Relaxed structures: Pnma MoO3(100) on P63mc InN(11-20)

5 cells of MoO3(100) on 2 of InN(11-20), with [02-1] along [1-101]; the film is strained by +0.9% and −3.2% in the plane and +1.5% along its normal. The learned potential PET-MAD placed the film on the substrate, for up to three pairs of terminations. DFT then relaxed up to 6 Å on each side of the interface, with the rest of the substrate held and the rest of the film rigid, and the same atoms of each slab alone.

The interface (52 In, 30 Mo, 52 N and 90 O atoms), relaxed in r2SCAN+rVV10:
224
Lattice="5.723 6.1322 0 -5.723 6.1322 0 0 0 57.6" pbc="T T F"
N 0.711 1.997 7.044
N -2.15 4.13 7.047
N 3.573 4.13 7.047
N 0.712 8.13 7.044
In -0.124 3.882 7.296
In -2.986 8.377 7.293
In 2.737 8.377 7.293
In -0.124 10.014 7.296
In 0.01 0.993 8.796
In -2.851 5.137 8.798
N 0.709 5.1 8.842
In 2.872 5.137 8.798
In 0.01 7.125 8.796
N -2.153 7.163 8.841
N 3.57 7.163 8.841
N 0.709 11.232 8.842
N 0.695 2.032 10.597
N -2.167 4.099 10.598
In 0.003 4.077 10.636
N 3.556 4.099 10.598
In -2.858 8.185 10.635
N 0.695 8.164 10.597
In 2.865 8.185 10.635
In 0.003 10.209 10.636
In 0.011 1.022 12.377
In -2.851 5.11 12.377
N 0.705 5.11 12.377
In 2.872 5.11 12.377
N -2.157 7.154 12.377
In 0.011 7.154 12.377
N 3.566 7.154 12.377
N 0.705 11.242 12.377
N 0.705 2.044 14.147
N -2.157 4.088 14.147
In 0.011 4.088 14.147
N 3.566 4.088 14.147
In -2.851 8.176 14.147
N 0.705 8.176 14.147
In 2.872 8.176 14.147
In 0.011 10.22 14.147
In 0.011 1.022 15.917
In -2.851 5.11 15.917
N 0.705 5.11 15.917
In 2.872 5.11 15.917
N -2.157 7.154 15.917
In 0.011 7.154 15.917
N 3.566 7.154 15.917
N 0.705 11.242 15.917
N 0.705 2.044 17.688
N -2.157 4.088 17.688
In 0.011 4.088 17.688
N 3.566 4.088 17.688
In -2.851 8.176 17.688
N 0.705 8.176 17.688
In 2.872 8.176 17.688
In 0.011 10.22 17.688
In 0.011 1.022 19.458
In -2.851 5.11 19.458
N 0.705 5.11 19.458
In 2.872 5.11 19.458
N -2.157 7.154 19.458
In 0.011 7.154 19.458
N 3.566 7.154 19.458
N 0.705 11.242 19.458
N 0.705 2.044 21.228
N -2.157 4.088 21.228
In 0.011 4.088 21.228
N 3.566 4.088 21.228
In -2.851 8.176 21.228
N 0.705 8.176 21.228
In 2.872 8.176 21.228
In 0.011 10.22 21.228
In 0.011 1.022 22.998
In -2.851 5.11 22.998
N 0.705 5.11 22.998
In 2.872 5.11 22.998
N -2.157 7.154 22.998
In 0.011 7.154 22.998
N 3.566 7.154 22.998
N 0.705 11.242 22.998
N 0.705 2.032 24.758
N -2.149 4.093 24.753
In 0.02 4.076 24.763
N 3.567 4.08 24.754
In -2.853 8.168 24.767
N 0.714 8.18 24.75
In 2.884 8.182 24.766
In 0.012 10.223 24.772
N 0.729 5.108 26.532
N -2.148 7.12 26.538
In 0.011 7.129 26.526
N 3.603 7.139 26.527
In 0.043 1.032 26.584
In -2.846 5.085 26.569
In 2.9 5.115 26.557
N 0.724 11.258 26.55
N 0.848 2.177 28.167
N -2.177 3.955 28.223
In -0.106 4.014 28.185
In 2.735 8.177 28.193
In -2.805 8.356 28.17
In 0.021 10.079 28.208
N 3.683 4.159 28.25
N 0.676 8.097 28.259
O 2.797 6.344 30.076
O -0.414 5.092 30.18
O -1.931 8.218 30.248
O 1.287 10.125 30.222
O 0.369 0.839 30.306
O 3.292 4.236 31.817
Mo 2.67 6.296 31.768
Mo 0.368 1.268 31.922
O -0.138 3.005 31.889
Mo -0.694 5.005 31.867
Mo -1.928 8.665 31.902
Mo 1.495 9.97 31.908
O 2.091 7.975 31.994
O -1.272 6.641 32.183
O -2.402 4.19 32.313
O 1.095 5.424 32.446
O -4.736 5.479 32.357
O 4.386 6.671 32.481
O -3.567 7.908 32.491
O -0.159 9.109 32.467
O -0.687 4.77 34.21
O -1.86 8.511 34.236
O 0.423 1.163 34.278
O 2.719 6.059 34.302
O 1.598 9.7 34.26
O -1.819 2.29 34.584
O 1.63 3.516 34.586
O -2.958 5.962 34.581
O 0.443 7.182 34.583
O -0.675 10.868 34.585
Mo -2.32 3.947 34.825
Mo 1.116 5.17 34.824
Mo 4.523 6.389 34.828
Mo -3.482 7.621 34.823
Mo -0.04 8.846 34.822
O -2.375 4.08 36.487
O 1.059 5.306 36.487
O 4.493 6.533 36.487
O -3.519 7.759 36.487
O -0.086 8.986 36.487
O -0.085 2.853 37.105
O 3.349 4.079 37.105
O -4.664 5.306 37.105
O -1.23 6.532 37.105
O 2.204 7.758 37.105
Mo -0.038 2.731 38.774
Mo 3.396 3.958 38.774
Mo -4.617 5.184 38.774
Mo -1.183 6.41 38.774
Mo 2.251 7.637 38.774
O 0.487 1.087 39.023
O -0.657 4.766 39.023
O 2.777 5.993 39.023
O -1.802 8.446 39.023
O 1.632 9.672 39.023
O -1.844 2.389 39.328
O 1.59 3.616 39.328
O -2.989 6.069 39.328
O 0.445 7.295 39.328
O -0.7 10.974 39.328
O -0.114 2.979 41.168
O 3.32 4.205 41.168
O -4.692 5.432 41.168
O -1.258 6.658 41.168
O 2.176 7.885 41.168
O -2.441 4.286 41.477
O 0.993 5.512 41.477
O 4.426 6.739 41.477
O -3.586 7.965 41.477
O -0.152 9.192 41.477
Mo -1.924 2.639 41.722
Mo 1.509 3.866 41.722
Mo -3.069 6.319 41.722
Mo 0.365 7.545 41.722
Mo -0.78 11.224 41.722
O -1.878 2.511 43.391
O 1.556 3.738 43.391
O -3.023 6.191 43.391
O 0.411 7.417 43.391
O -0.734 11.096 43.391
O 0.411 1.285 44.02
O -0.734 4.964 44.02
O 2.7 6.19 44.02
O -1.878 8.643 44.02
O 1.556 9.87 44.02
Mo 0.372 1.411 45.686
Mo -0.773 5.09 45.686
Mo 2.661 6.317 45.686
Mo -1.918 8.769 45.686
Mo 1.516 9.996 45.686
O -0.135 3.065 45.935
O 3.299 4.291 45.935
O -4.713 5.518 45.935
O -1.28 6.744 45.935
O 2.154 7.971 45.935
O -2.393 4.207 46.236
O 1.041 5.434 46.236
O 4.475 6.66 46.236
O -3.538 7.886 46.236
O -0.104 9.113 46.236
O 0.452 1.176 48.095
O -0.693 4.856 48.095
O 2.741 6.082 48.095
O -1.837 8.535 48.095
O 1.596 9.761 48.095
O -1.802 2.322 48.422
O 1.631 3.548 48.422
O -2.947 6.001 48.422
O 0.487 7.228 48.422
O -0.658 10.907 48.422
Mo -2.319 3.98 48.662
Mo 1.115 5.207 48.662
Mo 4.548 6.433 48.662
Mo -3.464 7.66 48.662
Mo -0.03 8.886 48.662
O -2.365 4.119 50.321
O 1.068 5.345 50.321
O 4.502 6.572 50.321
O -3.51 7.798 50.321
O -0.076 9.024 50.321

The strained slab of Pnma MoO3(100) alone (30 Mo and 90 O atoms), relaxed in r2SCAN+rVV10:
120
Lattice="5.723 6.1322 0 -5.723 6.1322 0 0 0 33.6" pbc="T T F"
O 0.458 1.028 6.797
O -0.687 4.708 6.796
O 2.747 5.935 6.796
O -1.831 8.386 6.797
O 1.603 9.613 6.797
Mo 0.414 1.164 8.457
Mo -0.731 4.843 8.457
Mo 2.704 6.07 8.457
Mo -1.875 8.522 8.457
Mo 1.559 9.749 8.457
O -0.095 2.826 8.7
O 3.339 4.052 8.7
O -4.674 5.279 8.7
O -1.24 6.505 8.701
O 2.194 7.732 8.7
O -2.352 3.966 9.013
O 1.082 5.191 9.012
O 4.516 6.418 9.013
O -3.497 7.645 9.013
O -0.063 8.871 9.013
O 0.498 0.921 10.869
O -0.647 4.6 10.869
O 2.787 5.827 10.869
O -1.792 8.279 10.869
O 1.642 9.506 10.869
O -1.758 2.063 11.172
O 1.676 3.289 11.172
O -2.902 5.742 11.172
O 0.531 6.968 11.172
O -0.612 10.648 11.172
Mo -2.268 3.719 11.423
Mo 1.166 4.946 11.423
Mo 4.6 6.172 11.423
Mo -3.412 7.399 11.423
Mo 0.022 8.625 11.423
O -2.31 3.853 13.086
O 1.124 5.079 13.086
O 4.558 6.306 13.086
O -3.455 7.532 13.086
O -0.021 8.758 13.086
O -0.021 2.626 13.703
O 3.413 3.852 13.703
O -4.599 5.078 13.703
O -1.165 6.305 13.703
O 2.269 7.531 13.703
Mo 0.026 2.504 15.372
Mo 3.46 3.73 15.372
Mo -4.552 4.957 15.372
Mo -1.118 6.183 15.372
Mo 2.316 7.41 15.372
O 0.552 0.86 15.622
O -0.593 4.539 15.622
O 2.841 5.766 15.622
O -1.737 8.219 15.622
O 1.697 9.445 15.622
O -1.78 2.162 15.927
O 1.654 3.389 15.927
O -2.924 5.841 15.927
O 0.51 7.068 15.927
O -0.635 10.747 15.927
O -0.049 2.752 17.767
O 3.385 3.978 17.767
O -4.627 5.205 17.767
O -1.193 6.431 17.767
O 2.24 7.658 17.767
O -2.377 4.059 18.075
O 1.057 5.285 18.075
O 4.491 6.512 18.075
O -3.521 7.738 18.075
O -0.088 8.965 18.075
Mo -1.86 2.412 18.321
Mo 1.574 3.639 18.321
Mo -3.004 6.091 18.321
Mo 0.429 7.318 18.321
Mo -0.715 10.997 18.321
O -1.814 2.284 19.989
O 1.62 3.511 19.989
O -2.958 5.963 19.989
O 0.476 7.19 19.989
O -0.669 10.869 19.989
O 0.476 1.057 20.618
O -0.669 4.737 20.618
O 2.765 5.963 20.618
O -1.814 8.416 20.618
O 1.62 9.643 20.618
Mo 0.436 1.184 22.285
Mo -0.708 4.863 22.285
Mo 2.725 6.089 22.285
Mo -1.853 8.542 22.285
Mo 1.581 9.769 22.285
O -0.07 2.838 22.534
O 3.363 4.064 22.534
O -4.649 5.291 22.534
O -1.215 6.517 22.534
O 2.219 7.744 22.534
O -2.328 3.98 22.835
O 1.105 5.206 22.835
O 4.539 6.433 22.835
O -3.473 7.659 22.835
O -0.039 8.886 22.835
O 0.516 0.949 24.693
O -0.628 4.628 24.693
O 2.806 5.855 24.693
O -1.773 8.308 24.693
O 1.661 9.534 24.693
O -1.738 2.095 25.021
O 1.696 3.321 25.021
O -2.882 5.774 25.021
O 0.551 7 25.021
O -0.593 10.68 25.021
Mo -2.255 3.753 25.261
Mo 1.179 4.98 25.261
Mo 4.613 6.206 25.261
Mo -3.399 7.433 25.261
Mo 0.035 8.659 25.261
O -2.301 3.891 26.919
O 1.133 5.118 26.919
O 4.567 6.344 26.919
O -3.445 7.571 26.919
O -0.012 8.797 26.919
